Relaxed crystal structures

KCuTe (P63/mmc), relaxed in HSEsol:
{"group": "P6_3/mmc", "cell": {"a": 4.42, "c": 9.953}, "sites": [["K", "2a", 0, 0, 0], ["Cu", "2c", "1/3", "2/3", 0.25], ["Te", "2d", "1/3", "2/3", 0.75]]}

RbAuTe (Pmma), relaxed in HSEsol:
{"group": "Pmma", "cell": {"a": 5.815, "b": 5.094, "c": 7.263}, "sites": [["Rb", "2f", 0.25, 0.5, 0.7051], ["Au", "2a", 0, 0, 0], ["Te", "2e", 0.25, 0, 0.2973]]}

CsAuTe (Pmma), relaxed in HSEsol:
{"group": "Pmma", "cell": {"a": 6.118, "b": 5.325, "c": 7.236}, "sites": [["Cs", "2f", 0.25, 0.5, 0.7079], ["Au", "2a", 0, 0, 0], ["Te", "2e", 0.25, 0, 0.2896]]}

CsAuTe (Cmcm), relaxed in HSEsol:
{"group": "Cmcm", "cell": {"a": 7.577, "b": 8.792, "c": 7.517}, "sites": [["Cs", "4c", 0, 0.645, 0.25], ["Au", "4a", 0, 0, 0], ["Te", "4c", 0, 0.2, 0.25]]}

CsCuTe (Cmcm), relaxed in HSEsol:
{"group": "Cmcm", "cell": {"a": 7.633, "b": 8.695, "c": 7.148}, "sites": [["Cs", "4c", 0, 0.6408, 0.25], ["Cu", "4a", 0, 0, 0], ["Te", "4c", 0, 0.189, 0.25]]}

CsCuTe (P63/mmc), relaxed in HSEsol:
{"group": "P6_3/mmc", "cell": {"a": 4.461, "c": 11.346}, "sites": [["Cs", "2a", 0, 0, 0], ["Cu", "2c", "1/3", "2/3", 0.25], ["Te", "2d", "1/3", "2/3", 0.75]]}

CsAuTe (I4/mmm), relaxed in HSEsol:
{"group": "I4/mmm", "cell": {"a": 12.532, "c": 7.587}, "sites": [["Cs", "8j", 0.2104, 0.5, 0], ["Au", "8h", 0.1472, 0.1472, 0], ["Te", "8i", 0.2897, 0, 0]]}

RbAuTe (Cmcm), relaxed in HSEsol:
{"group": "Cmcm", "cell": {"a": 7.182, "b": 8.559, "c": 7.377}, "sites": [["Rb", "4c", 0, 0.647, 0.25], ["Au", "4a", 0, 0, 0], ["Te", "4c", 0, 0.2097, 0.25]]}

KAuTe (Cmcm), relaxed in HSEsol:
{"group": "Cmcm", "cell": {"a": 6.867, "b": 8.331, "c": 7.291}, "sites": [["K", "4c", 0, 0.6498, 0.25], ["Au", "4a", 0, 0, 0], ["Te", "4c", 0, 0.2181, 0.25]]}

CsAuTe (Pnma), relaxed in r2SCAN:
{"group": "Pnma", "cell": {"a": 8.672, "b": 7.332, "c": 7.873}, "sites": [["Cs", "4c", 0.1297, 0.25, 0.4038], ["Au", "4a", 0, 0, 0], ["Te", "4c", 0.1921, 0.25, 0.8986]]}

CsAuTe (Pnma), relaxed in HSEsol:
{"group": "Pnma", "cell": {"a": 8.615, "b": 7.242, "c": 7.75}, "sites": [["Cs", "4c", 0.1305, 0.25, 0.4083], ["Au", "4a", 0, 0, 0], ["Te", "4c", 0.1942, 0.25, 0.9023]]}
